Relaxed surfaces of CsAs2Ru6Ge4Y2 (I4/mmm)

Miller indices refer to the conventional cell with roughly a = 4.2 Å, c = 33.9 Å. A slab's termination, or an adsorbate's site, needn't be the most stable one. Unless it was free, the lattice is the bulk crystal's, which may come from another functional.

A (001) slab (4 As, 2 Cs, 8 Ge, 12 Ru and 4 Y atoms), relaxed in r2SCAN:
30
Lattice="5.9832 0 0 0 5.9832 0 0 0 33.2235" pbc="T T F"
Cs 0 0 8.54
As 2.992 0 10.574
As 0 2.992 10.574
Ru 1.505 1.505 11.724
Ru 4.479 1.505 11.724
Ru 1.505 4.479 11.724
Ru 4.479 4.479 11.724
Ge 0 0 12.878
Ge 2.992 2.992 12.908
Y 2.992 0 14.142
Y 0 2.992 14.141
Ge 0 0 15.43
Ge 2.992 2.992 15.446
Ru 1.492 1.496 16.612
Ru 4.491 1.496 16.612
Ru 1.492 4.487 16.612
Ru 4.491 4.487 16.612
Ge 2.992 0 17.777
Ge 0 2.992 17.794
Y 0 0 19.082
Y 2.992 2.992 19.082
Ge 2.992 0 20.316
Ge 0 2.992 20.346
Ru 1.505 1.487 21.499
Ru 4.479 1.487 21.499
Ru 1.505 4.496 21.499
Ru 4.479 4.496 21.499
As 0 0 22.649
As 2.992 2.992 22.649
Cs 0 2.992 24.684

A (116) slab (8 As, 4 Cs, 16 Ge, 24 Ru and 8 Y atoms), relaxed in r2SCAN:
60
Lattice="5.9832 0 0 0 19.0853 0 0 0 26.5483" pbc="T T F"
As 0 12.221 8.242
Ge 0 6.936 8.569
Cs 2.992 14.867 8.729
Ge 0 1.265 8.826
Ru 1.704 10.89 9.164
Ru 4.279 10.89 9.164
Y 2.992 8.131 9.367
Ru 1.612 5.389 9.454
Ru 4.371 5.389 9.454
Y 2.992 2.388 9.654
Ru 1.577 18.79 9.729
Ru 4.406 18.79 9.729
Ge 0 9.214 9.786
Ge 0 3.603 9.94
As 0 17.014 10.281
As 2.992 11.44 11.119
Ge 2.992 5.693 11.384
Ge 2.992 19.046 11.643
Y 0 6.754 11.72
Ru 1.469 9.643 11.701
Ru 4.514 9.643 11.701
Cs 0 13.492 11.817
Ru 1.47 3.876 11.89
Ru 4.514 3.876 11.89
Y 0 0.968 11.96
Ru 1.494 17.23 12.168
Ru 4.489 17.23 12.168
Ge 2.992 7.95 12.53
Ge 2.992 2.213 12.782
As 2.992 15.521 12.956
As 0 9.989 13.592
Ge 0 4.211 13.767
Ge 0 17.559 14.018
Ru 1.497 8.28 14.38
Ru 4.486 8.28 14.38
Y 2.992 5.457 14.588
Ru 1.522 2.548 14.658
Ru 4.461 2.548 14.658
Cs 2.992 12.017 14.731
Ru 1.522 15.867 14.847
Ru 4.461 15.867 14.847
Y 2.992 18.756 14.828
Ge 0 6.464 14.905
Ge 0 0.731 15.164
As 0 14.07 15.429
As 2.992 8.495 16.267
Ge 2.992 2.822 16.608
Ru 1.414 6.719 16.82
Ru 4.569 6.719 16.82
Ge 2.992 16.296 16.763
Y 0 4.036 16.894
Ru 1.379 1.035 17.094
Ru 4.604 1.035 17.094
Y 0 17.379 17.182
Ru 1.287 14.619 17.385
Ru 4.696 14.619 17.385
Ge 2.992 5.159 17.722
Cs 0 10.643 17.82
Ge 2.992 18.573 17.979
As 2.992 13.288 18.307

A (213) slab (12 As, 6 Cs, 24 Ge, 36 Ru and 12 Y atoms), relaxed in r2SCAN with the first 34 atoms held:
90
Lattice="9.4603 0 0 -0.946 17.0809 0 0 0 27.2723" pbc="T T F"
Ge 0 8.72 11.499
Ge 2.838 13.699 11.619
Ge 0 6.212 11.922
Ge 2.838 11.191 12.042
Ru 4.73 5.061 12.115
Ru 7.568 10.034 12.237
As 5.676 16.139 12.168
Ru 0.946 15.007 12.358
Y 2.838 7.592 12.648
Cs 0 1.572 12.703
Y 5.676 12.633 12.758
Ru 7.568 5.218 13.048
As 2.838 4.086 13.239
Ru 0.946 10.191 13.17
Ru 3.784 15.164 13.291
Ge 5.676 9.034 13.365
Ge 8.514 14.013 13.485
Ge 5.676 6.526 13.787
Ge 8.514 11.505 13.908
Ru 0.946 5.375 13.981
As 1.892 16.453 14.033
Ru 3.784 10.348 14.103
Ru 6.622 15.321 14.224
Y 8.514 7.906 14.514
Cs 5.676 1.886 14.569
Y 1.892 12.947 14.624
Ru 3.784 5.532 14.914
Ru 6.622 10.505 15.035
As 8.514 4.4 15.105
Ge 1.892 9.348 15.23
Ru 0 15.478 15.157
Ge 4.73 14.327 15.351
Ge 1.892 6.84 15.653
Ge 4.73 11.819 15.773
Ge 7.554 6.549 8.416
As 3.82 15.221 8.353
Ru 2.9 5.053 8.465
Cs 7.796 0.698 8.568
Ge 0.437 11.069 8.58
Ru 6.107 8.526 8.8
Ru -0.443 13.39 8.875
Y 1.094 6.993 9.029
As 1.012 3.853 9.196
Y 3.484 12.088 9.243
Ru 5.699 5.267 9.327
Ge 3.727 8.68 9.383
Ru 8.388 9.384 9.455
Ru 1.996 14.535 9.587
Ge 6.681 13.338 9.664
Ru 8.545 4.983 10.066
Ge 6.556 10.814 10.09
Ge 3.766 6.277 10.249
As -0.033 15.577 10.157
Ru 1.835 9.852 10.255
Cs 3.703 1.308 10.412
Ru 4.784 14.635 10.444
As 6.61 3.934 11.094
Y 6.646 7.311 11.089
Ru 1.908 4.944 11.161
Y -0.003 12.288 11.16
Ru 4.713 9.872 11.278
Ru 7.556 14.802 11.399
Ru 6.634 5.737 15.874
Ru 0.017 10.667 15.994
Y 4.733 8.251 16.113
Ru 2.822 15.595 16.111
Y 7.545 13.228 16.183
As 7.58 16.605 16.178
Ru -0.054 5.904 16.828
Cs 1.973 2.15 16.86
Ru 2.895 10.687 17.018
Ge 0.964 14.262 17.023
As 4.763 4.962 17.115
Ge 7.634 9.725 17.183
Ru 5.645 15.556 17.207
Ge 7.51 7.201 17.609
Ru 2.734 6.004 17.685
Ru 5.803 11.155 17.817
Ge 1.003 11.859 17.889
Ru 8.491 15.272 17.945
Y 1.246 8.451 18.03
As 3.718 16.686 18.076
Y 3.636 13.546 18.243
Ru 5.173 7.149 18.397
Ru 8.084 12.013 18.472
Cs 7.34 2.76 18.704
Ge 4.294 9.47 18.693
Ru 1.83 15.486 18.807
As 0.911 5.318 18.919
Ge 6.637 13.99 18.857

A (103) slab (6 As, 3 Cs, 12 Ge, 18 Ru and 6 Y atoms), relaxed in r2SCAN with the first 15 atoms held:
45
Lattice="4.2308 0 0 -2.1154 17.9993 0 0 0 27.616" pbc="T T F"
Ge 2.115 7.63 12.149
Ge 0 2.308 12.405
Ru 0 8.722 12.561
As 0 15.015 12.671
Ru 2.115 3.406 12.818
Ru 2.115 16.089 13.076
Y 0 5.723 13.691
Cs 2.115 12.033 13.808
Y 2.115 0.343 13.925
Ru 2.115 7.976 14.54
Ru 0 2.66 14.798
As 0 9.05 14.945
Ru 0 15.343 15.055
Ge 2.115 3.758 15.211
Ge 2.115 16.436 15.467
Ge 2.115 7.98 8.233
Ge 0 3.96 8.418
Ru 0 9.242 8.493
As 0 16.95 8.608
Ru 2.115 5.102 8.835
Ru 2.115 17.742 9.222
Cs 2.115 13.744 9.573
Y 2.115 1.856 9.902
Y 0 7.014 9.997
Ru 2.115 9.253 10.408
As 0 10.351 10.63
Ru 0 4.124 10.809
Ru 0 16.863 11.076
Ge 2.115 5.219 11.271
Ge 2.115 17.95 11.569
Ge 2.115 6.116 16.047
Ge 0 0.847 16.345
Ru 0 7.202 16.54
Ru 2.115 1.942 16.807
As 0 13.715 16.986
Ru 2.115 14.813 17.208
Y 0 17.052 17.619
Y 0 4.21 17.714
Cs 2.115 10.321 18.043
Ru 2.115 6.324 18.394
Ru 0 0.964 18.781
As 0 7.116 19.008
Ru 0 14.823 19.123
Ge 2.115 2.106 19.198
Ge 2.115 16.086 19.383

A (217) slab (12 As, 6 Cs, 24 Ge, 36 Ru and 12 Y atoms), relaxed in r2SCAN:
90
Lattice="9.4603 0 0 0.946 18.0985 0 0 0 26.9233" pbc="T T F"
Ge 0.793 11.231 8.326
Cs 2.09 1.331 8.649
Ru 2.044 15.227 8.697
As 9.489 16.487 8.789
Y 3.581 12.787 8.9
Ge 6.457 14.282 8.894
Ru 9.66 5.634 8.987
As 4.597 4.384 9.143
Ru 6.277 9.253 9.236
Ge 7.597 7.074 9.256
Ru 4.624 15.643 9.485
Ru 2.654 5.513 9.728
Ru 8.476 10.389 9.657
Y 1.02 8.032 9.841
Ge 3.867 9.515 9.911
Ge 6.61 11.904 9.886
Ru 7.539 16.083 10.085
Y 9.464 13.605 10.221
Cs 7.48 2.111 10.421
Ru 5.73 5.964 10.44
Ru 1.933 10.887 10.414
As 5.652 17.577 10.528
Ge 2.818 15 10.9
As 0.866 4.6 11.025
Ge 3.756 7.237 11.036
Ru 0.929 16.514 11.023
Ru 4.792 11.247 11.311
Ru 8.477 6.156 11.408
Y 6.7 8.639 11.734
Ge 9.485 10.164 11.839
Ge 2.86 12.676 11.787
Ru 3.767 16.955 11.915
Y 5.681 14.342 11.982
Ru 7.574 11.631 12.131
As 0.916 0.245 12.345
Ge 8.482 15.841 12.31
Ru 1.908 6.353 12.379
Cs 3.837 2.798 12.527
As 6.605 5.346 12.648
Ru 6.608 17.293 12.742
Ge 9.485 7.786 12.856
Ru 0.906 12.043 13.008
Y 2.889 9.312 13.127
Ru 4.725 6.742 13.232
Ge 8.463 13.477 13.373
Ge 5.727 10.852 13.55
Ru 9.466 17.587 13.691
Y 1.841 15.017 13.796
Ru 3.824 12.286 13.915
Ge 4.705 16.543 14.068
Ru 7.582 7.036 14.181
As 6.64 0.885 14.276
Cs 9.407 3.433 14.397
Ru 2.822 17.976 14.545
As 2.868 5.986 14.578
Ge 5.708 8.488 14.614
Ru 6.616 12.698 14.792
Y 8.509 9.987 14.941
Ru 0.963 7.374 15.008
Ge 1.871 11.653 15.136
Ge 4.705 14.165 15.085
Y 7.491 15.69 15.189
Ru 4.767 0.075 15.516
Ru 9.398 13.082 15.612
As 2.918 1.631 15.898
Ru 3.801 7.815 15.9
Ge 0.974 17.092 15.888
Ge 1.912 9.329 16.023
As 8.539 6.753 16.396
Ru 7.514 0.267 16.484
Cs 5.764 4.12 16.503
Ru 2.797 13.442 16.509
Y 4.726 10.724 16.702
Ru 6.651 8.246 16.838
Ge 7.58 12.426 17.038
Ge 0.864 14.814 17.012
Y 3.711 16.297 17.082
Ru 1.13 0.718 17.195
Ru 5.714 13.94 17.266
Ru 9.567 8.686 17.439
Ru 7.913 15.076 17.687
Ge 6.593 17.256 17.667
As 8.647 1.847 17.78
Ru 3.585 0.597 17.937
Ge 7.733 10.047 18.03
Y 1.15 11.542 18.023
As 4.701 7.843 18.134
Ru 2.686 9.102 18.227
Cs 1.694 4.9 18.275
Ge 3.937 13.098 18.598

A (101) slab (6 As, 3 Cs, 12 Ge, 18 Ru and 6 Y atoms), relaxed in r2SCAN:
45
Lattice="4.2308 0 0 -2.1154 16.9758 0 0 0 28.3778" pbc="T T F"
As 2.115 2.588 8.029
Ru 0 3.491 8.478
Y 2.115 5.625 8.785
Ru 0 7.947 9.023
Ge 2.115 9.074 8.965
Ge 2.115 11.656 9.308
Ru 0 12.725 9.648
Cs 2.115 16.583 9.614
Ru 2.115 3.002 10.457
Ge 0 4.142 10.75
Ge 0 6.642 11.018
Ru 2.115 7.821 11.069
Y 0 10.28 11.237
Ru 2.115 12.646 11.575
As 0 13.816 11.724
As 2.115 1.507 12.384
Ru 0 2.617 12.582
Y 2.115 5.057 12.884
Ru 0 7.613 13.185
Ge 2.115 8.779 13.305
Ge 2.115 11.308 13.571
Ru 0 12.479 13.729
Cs 2.115 15.921 14.189
Ru 2.115 2.388 14.649
Ge 0 3.559 14.807
Ge 0 6.088 15.073
Ru 2.115 7.254 15.193
Y 0 9.81 15.494
Ru 2.115 12.25 15.796
As 0 13.36 15.994
As 2.115 1.051 16.654
Ru 0 2.221 16.802
Y 2.115 4.587 17.141
Ru 0 7.046 17.308
Ge 2.115 8.225 17.36
Ge 2.115 10.725 17.628
Ru 0 11.865 17.921
Ru 2.115 2.142 18.73
Cs 2.115 15.259 18.764
Ge 0 3.211 19.07
Ge 0 5.793 19.413
Ru 2.115 6.92 19.355
Y 0 9.242 19.592
Ru 2.115 11.376 19.899
As 0 12.279 20.349

A (219) slab (14 As, 7 Cs, 28 Ge, 42 Ru and 14 Y atoms), relaxed in r2SCAN:
105
Lattice="9.4603 0 0 -2.8381 18.8731 0 0 0 28.015" pbc="T T F"
Ru 6.068 10.928 8.367
Cs 7.789 6.682 8.538
Ge 3.839 11.837 8.538
As 0.822 9.617 8.736
Ru 5.072 16.261 8.659
Ge 2.913 17.318 8.817
Ru 6.748 2.624 9.047
As 4.766 3.934 9.06
Y 6.651 13.456 9.093
Ge -0.074 15.081 9.066
Ru -1.029 10.917 9.213
Y 8.457 0.09 9.349
Ge 1.739 1.797 9.31
Ru -1.948 16.443 9.533
Ru -0.124 3.137 9.799
Ru 1.938 11.344 9.887
Cs 3.736 7.648 10.211
Ge 0.047 12.833 10.214
Ru 1.003 16.879 10.173
Ru 2.82 3.628 10.402
Ge -0.877 18.413 10.455
Y 4.814 1.134 10.631
As 6.626 10.181 10.575
Y 2.856 14.274 10.595
As 0.909 5.114 10.729
Ru 4.738 11.719 10.778
Ge 5.684 15.82 10.933
Ru 3.772 17.286 11.084
Ge 7.554 2.537 11.251
Ru 5.662 4.069 11.282
Ru 7.629 12.129 11.671
Ru 6.701 17.775 11.945
Ge 5.7 13.544 12.037
As 2.839 11.082 12.114
Ru 8.503 4.553 12.168
Y -0.932 15.115 12.227
Ge 7.587 0.283 12.303
Cs 0.009 8.534 12.292
Y 0.947 1.996 12.412
As 6.605 5.982 12.437
Ge 1.856 16.686 12.441
Ru 0.956 12.555 12.464
Ge 3.749 3.499 12.649
Ru -0.007 18.185 12.719
Ru 1.863 4.974 12.949
Ru 3.782 12.954 13.347
Ru 2.782 18.622 13.542
Ge 1.893 14.433 13.648
Ge 3.736 1.245 13.843
Ru 4.7 5.412 13.778
As -0.907 11.933 13.879
Y 4.758 15.98 13.872
Cs 5.676 9.389 14.007
Y 6.594 2.798 14.143
As 2.799 6.846 14.136
Ru 6.653 13.366 14.237
Ge -1.844 17.534 14.172
Ge -0.001 4.345 14.367
Ru 8.571 0.156 14.473
Ru 7.571 5.825 14.668
Ru 0.029 13.805 15.066
Ru 1.899 0.594 15.296
Ge -1.857 15.28 15.366
Ge 0.037 2.092 15.574
Ru 0.936 6.223 15.551
As 4.748 12.796 15.578
Y 0.945 16.783 15.603
Cs 1.883 10.244 15.723
Ge 3.766 18.495 15.712
Y 2.824 3.664 15.788
Ru 2.849 14.226 15.847
As -0.947 7.696 15.901
Ge 5.653 5.234 15.978
Ru 4.651 1.004 16.07
Ru 3.723 6.649 16.344
Ru 5.69 14.71 16.733
Ge 3.798 16.241 16.764
Ru 7.58 1.492 16.931
Ge 5.668 2.958 17.082
Ru 6.614 7.059 17.237
As 0.983 13.665 17.286
Y 8.496 4.505 17.42
As 4.727 8.597 17.44
Y 6.538 17.645 17.384
Ge 2.769 0.366 17.56
Ru -0.928 15.15 17.613
Ru 0.889 1.9 17.842
Ge 1.845 5.945 17.801
Cs 7.617 11.13 17.804
Ru -0.046 7.435 18.128
Ru 2.016 15.641 18.216
Ru 3.84 2.335 18.482
Ge 0.153 16.981 18.705
Y 2.895 18.688 18.666
Ru 2.921 7.861 18.802
Ge 1.966 3.697 18.949
Y 4.701 5.322 18.922
As 6.586 14.845 18.955
Ru 4.604 16.155 18.968
Ge 8.44 1.461 19.198
As 1.07 9.161 19.278
Ru 6.28 2.517 19.356
Ge 7.514 6.941 19.477
Cs 3.564 12.097 19.477
Ru 5.284 7.851 19.648

A (102) slab (10 As, 5 Cs, 20 Ge, 30 Ru and 10 Y atoms), relaxed in r2SCAN:
75
Lattice="4.2308 0 0 0 34.7334 0 0 0 27.5255" pbc="T T F"
As 0 19.164 8.048
Ru 2.115 2.732 8.54
Ge 0 3.842 8.636
Ru 2.115 20.022 8.603
Y 0 22.11 9.247
Ge 0 6.383 9.262
Cs 2.115 15.975 9.394
Ru 2.115 7.402 9.726
Ru 2.115 24.414 9.792
Ge 0 25.534 9.916
As 2.115 0.945 10.057
Ru 0 2.079 10.374
Y 0 9.703 10.429
Ru 0 19.272 10.487
Ge 0 28.045 10.646
As 0 12.807 10.832
Y 2.115 4.336 10.926
Ge 2.115 20.384 10.94
Ru 2.115 11.792 10.954
Ru 2.115 29.051 11.142
Cs 0 32.696 11.404
Ge 2.115 22.821 11.572
Ru 0 6.738 11.673
Ru 0 23.978 11.799
Ge 2.115 7.853 12.068
As 0 17.494 12.187
Ru 2.115 1.406 12.412
Y 2.115 26.411 12.365
Ru 2.115 18.576 12.485
Ge 0 2.54 12.729
Ge 2.115 10.287 12.775
Ru 0 11.468 12.95
Ru 0 28.684 13.033
Y 0 21.033 13.185
Ge 0 4.977 13.37
As 2.115 29.822 13.364
Ru 2.115 6.079 13.671
Cs 2.115 14.79 13.763
Ru 2.115 23.501 13.854
Ge 0 24.603 14.156
As 2.115 34.492 14.161
Y 0 8.547 14.341
Ru 0 0.896 14.493
Ru 0 18.112 14.576
Ge 2.115 19.293 14.751
Ge 0 27.04 14.796
Ru 2.115 11.004 15.041
Ru 2.115 28.174 15.113
Y 2.115 3.169 15.16
As 0 12.086 15.338
Ge 2.115 21.727 15.457
Ru 0 5.602 15.726
Ru 0 22.842 15.852
Ge 2.115 6.759 15.954
Cs 0 31.618 16.121
Ru 2.115 0.529 16.384
Ge 2.115 9.196 16.585
Ru 2.115 17.788 16.571
Y 2.115 25.244 16.6
As 0 16.773 16.693
Ge 0 1.535 16.88
Ru 0 10.308 17.038
Y 0 19.877 17.097
Ru 0 27.501 17.151
As 2.115 28.635 17.468
Ge 0 4.046 17.609
Ru 2.115 5.166 17.733
Ru 2.115 22.178 17.799
Cs 2.115 13.605 18.131
Y 0 7.47 18.279
Ge 0 23.197 18.264
Ru 2.115 9.558 18.923
Ge 0 25.739 18.889
Ru 2.115 26.848 18.985
As 0 10.416 19.478

A (217) slab (12 As, 6 Cs, 24 Ge, 36 Ru and 12 Y atoms), relaxed in r2SCAN with the first 36 atoms held:
90
Lattice="9.4603 0 0 0.946 18.0985 0 0 0 26.542" pbc="T T F"
Ge 7.568 8.823 11.287
Ge 0.946 11.353 11.309
Ru 5.676 10.261 11.738
Y 3.784 12.912 11.712
Ru 1.892 15.498 11.712
Ru 9.46 5.023 11.764
Ge 6.622 14.412 12.139
Cs 1.892 1.385 12.178
As 4.73 3.955 12.184
Ge 7.568 6.456 12.217
As 9.46 16.913 12.172
Ru 2.838 5.369 12.644
Y 0.946 7.956 12.644
Ru 8.514 10.607 12.618
Ru 4.73 15.844 12.592
Ge 3.784 9.515 13.048
Ge 6.622 12.045 13.069
Ru 5.676 5.716 13.525
Ru 1.892 10.953 13.499
Y 9.46 13.604 13.473
Ru 7.568 16.191 13.473
Cs 7.568 2.077 13.939
As 0.946 4.647 13.945
Ge 2.838 15.104 13.9
As 5.676 17.605 13.933
Ge 3.784 7.148 13.978
Ru 8.514 6.062 14.405
Y 6.622 8.648 14.405
Ru 4.73 11.299 14.379
Ru 0.946 16.537 14.353
Ge 9.46 10.207 14.808
Ge 2.838 12.737 14.83
Y 5.676 14.296 15.234
Ru 3.784 16.883 15.233
Ru 1.892 6.408 15.286
Ru 7.568 11.645 15.26
Ru 7.743 4.329 8.413
Ru 9.615 13.99 8.383
Cs 1.162 17.964 8.358
Y 1.776 11.556 8.522
Ge 4.612 13.018 8.584
As 7.586 15.22 8.578
As 2.658 2.933 8.728
Ge 5.599 5.719 8.713
Ru 4.402 8.095 8.708
Ru 0.726 4.157 9.174
Ru 6.642 9.211 9.194
Ru 2.763 14.335 9.206
Y 8.557 6.708 9.293
Ge 1.895 8.271 9.318
Ge 4.74 10.622 9.475
Y 7.655 12.212 9.811
Ru 9.407 9.623 9.888
Ru 5.677 14.726 9.9
Ru 3.817 4.535 9.96
Cs 5.568 0.705 10.1
Ge 1.868 5.91 10.433
As 3.794 16.19 10.379
As 8.386 3.245 10.451
Ge 0.923 13.669 10.563
Ru 6.544 4.794 10.828
Ru 2.875 9.924 10.807
Ru 8.492 15.151 10.801
Y 4.779 7.345 11.141
As 0.977 0.337 15.523
Ge 9.467 7.902 15.574
As 6.632 5.329 15.731
Ge 8.506 15.751 15.687
Cs 3.851 2.787 16.041
Ru 6.604 17.215 16.12
Ru 4.728 6.766 16.203
Y 2.82 9.206 16.222
Ru 0.945 11.977 16.167
Ge 5.63 10.834 16.605
Ge 8.526 13.406 16.62
Ru 7.66 7.174 16.915
Y 1.943 14.974 16.851
Ru 9.604 17.54 16.885
Ru 3.707 12.287 17.037
As 6.798 0.702 17.42
Ge 4.711 16.47 17.442
As 2.806 6.311 17.52
Ge 5.802 8.469 17.507
Ru 0.828 7.597 17.735
Y 8.56 10.079 17.668
Ru 6.54 12.712 17.739
Ru 2.5 17.555 17.65
Cs 9.236 3.652 17.857
Ge 1.886 11.414 18.284
Ge 4.688 14.046 18.307

A (118) slab (10 As, 5 Cs, 20 Ge, 30 Ru and 10 Y atoms), relaxed in r2SCAN with the first 26 atoms held:
75
Lattice="5.9832 0 0 2.9916 20.6615 0 0 0 28.2877" pbc="T T F"
As 5.983 0.216 12.013
Y 2.992 10.617 12.063
Ru 4.487 13.446 12.238
Ru 7.479 13.446 12.238
Ge 5.983 5.909 12.388
Ge 5.983 11.628 12.781
Cs 2.992 17.196 13.068
Ge 2.992 2.103 13.354
Ge 2.992 7.822 13.747
Ru 1.496 0.285 13.897
Ru 4.487 0.285 13.897
Y 5.983 3.114 14.072
As 2.992 13.515 14.122
Ru 1.496 5.999 14.287
Ru 4.487 5.999 14.287
Y 5.983 8.884 14.502
As 5.983 19.145 14.452
Ru 4.487 11.713 14.677
Ru 7.479 11.713 14.677
Ge 2.992 4.176 14.827
Ge 2.992 9.895 15.22
Cs 5.983 15.464 15.506
Ge 5.983 0.37 15.793
Ge 5.983 6.089 16.186
Ru 4.487 19.214 16.336
Ru 7.479 19.214 16.336
Cs 5.983 0.773 7.776
Ge 2.992 5.505 8.416
Ge 2.992 11.12 8.873
Ru 1.46 3.817 9.131
Ru 4.524 3.817 9.131
As 2.992 16.552 9.257
Y 5.983 6.507 9.358
As 2.992 1.981 9.526
Ru 4.62 9.471 9.486
Ru 7.346 9.471 9.486
Y 5.983 12.243 9.737
Ge 2.992 7.67 9.818
Ru 4.69 15.037 9.888
Ru 7.277 15.037 9.888
Ge 2.992 13.29 10.294
Cs 5.983 18.853 10.54
Ge 5.983 3.826 11.013
Ru 1.509 1.991 11.436
Ru 4.474 1.991 11.436
Ge 5.983 9.54 11.434
Y 2.992 4.789 11.511
Ru 1.537 7.708 11.8
Ru 4.447 7.708 11.8
As 5.983 15.326 11.883
As 5.983 11.803 16.569
Y 2.992 1.461 16.675
As 2.992 17.337 16.678
Ru 1.54 4.304 16.772
Ru 4.444 4.304 16.772
Y 2.992 7.239 17.091
Ru 1.506 10.017 17.131
Ru 4.477 10.017 17.131
Ge 5.983 2.473 17.16
Ge 5.983 8.177 17.538
Ge 5.983 19.413 18.273
Cs 2.992 13.73 18.569
Ru 4.278 17.665 18.683
Ru 7.689 17.665 18.683
Ge 2.992 4.357 18.755
Y 2.992 20.454 18.866
As 2.992 10.003 19.037
Ru 1.408 2.526 19.078
Ru 4.575 2.526 19.078
Y 5.983 5.512 19.209
Ru 1.42 8.205 19.446
Ru 4.563 8.205 19.446
As 5.983 16.219 19.394
Ge 2.992 0.858 19.778
Ge 2.992 6.542 20.148

A (2 1 11) slab (14 As, 7 Cs, 28 Ge, 42 Ru and 14 Y atoms), relaxed in r2SCAN with the first 41 atoms held:
105
Lattice="9.4603 0 0 2.8381 19.7988 0 0 0 27.3975" pbc="T T F"
Ru 3.784 17.784 11.659
Ru 4.73 12.137 11.812
As 11.352 19.257 11.861
Ru 5.676 6.49 11.964
Ge 2.838 13.632 12
Y 5.676 15.238 12.12
Ge 3.784 7.981 12.155
Y 6.622 9.533 12.308
Ge 8.514 16.79 12.273
Ge 9.46 11.139 12.428
Ru 6.622 18.281 12.464
As 0.946 5.514 12.568
Ru 7.568 12.634 12.616
Ru 8.514 6.988 12.769
Cs 7.568 2.983 13.019
Ru 9.46 18.778 13.269
Ru 10.406 13.131 13.421
As 4.73 0.453 13.47
Ru 1.892 7.485 13.574
Ge 8.514 14.627 13.609
Y 11.352 16.233 13.729
Ge 9.46 8.975 13.765
Y 2.838 10.527 13.918
Ge 4.73 17.785 13.882
Ge 5.676 12.133 14.038
Ru 2.838 19.275 14.074
As 6.622 6.508 14.177
Ru 3.784 13.629 14.226
Ru 4.73 7.982 14.379
Cs 3.784 3.978 14.629
Ru 5.676 19.772 14.878
Ru 6.622 14.126 15.031
As 0.946 1.447 15.08
Ru 7.568 8.479 15.183
Ge 4.73 15.621 15.219
Y 7.568 17.227 15.339
Ge 5.676 9.97 15.375
Y 8.514 11.522 15.528
Ge 10.406 18.779 15.492
Ge 1.892 13.128 15.648
Ru 5.676 0.471 15.683
Cs 2.996 19.033 7.786
Ru 3.163 10.449 8.615
Ru 11.436 15.661 8.65
As 9.457 16.965 8.621
Ge 10.45 11.487 8.742
Ru 4.158 5.025 8.806
Ge 1.911 5.916 8.905
Ge 6.495 14.831 9.037
Y 3.728 13.149 9.113
Ge 7.486 9.233 9.189
As 8.38 3.694 9.336
Y 4.752 7.609 9.288
Ru 4.65 16.226 9.396
Ru 5.61 10.639 9.513
Cs 5.712 0.948 9.69
Ru 6.523 5.052 9.656
Ru 7.557 16.742 10.021
Ru 8.561 11.119 10.16
As 5.671 18.262 10.221
Ru 9.488 5.536 10.316
Ge 6.672 12.653 10.344
Y 9.533 14.284 10.389
Ge 7.596 7.051 10.496
Y 10.377 8.55 10.759
Ge 2.822 15.767 10.826
Ru 10.39 17.282 10.82
Ge 3.749 10.132 10.91
Ru 1.872 11.64 10.99
As 4.7 4.452 11.069
Ru 2.82 6.019 11.135
Cs 1.818 2.022 11.319
As 2.852 7.499 15.8
Ru 9.404 14.569 15.844
Ru 10.397 8.925 15.977
Ru 8.535 0.93 16.517
As 6.662 2.502 16.595
Cs 9.545 4.979 16.576
Ru 2.847 15.12 16.649
Ge 10.412 16.596 16.713
Ru 3.796 9.48 16.817
Ge 1.888 10.969 16.802
Y 3.807 18.176 16.904
Ge 6.599 19.677 17.145
Ru 1.865 1.384 17.331
Y 4.63 12.457 17.274
Ge 7.485 14.076 17.324
As 8.51 8.489 17.425
Ru 5.615 15.627 17.491
Ru 6.627 10.013 17.621
Ru 4.85 1.86 18.004
Ru 8.563 16.096 18.125
As 2.986 3.195 18.316
Cs 5.447 6.091 18.304
Ru 9.546 10.501 18.251
Y 9.444 19.119 18.365
Y 10.46 13.572 18.532
Ge 6.696 17.509 18.459
Ge 7.708 11.902 18.615
Ge 9.448 0.989 18.747
Ru 7.211 1.904 18.854
Ge 3.722 15.264 18.902
As 4.721 9.798 19.01
Ru 2.732 11.078 18.983
Ru 11.01 16.301 19.011
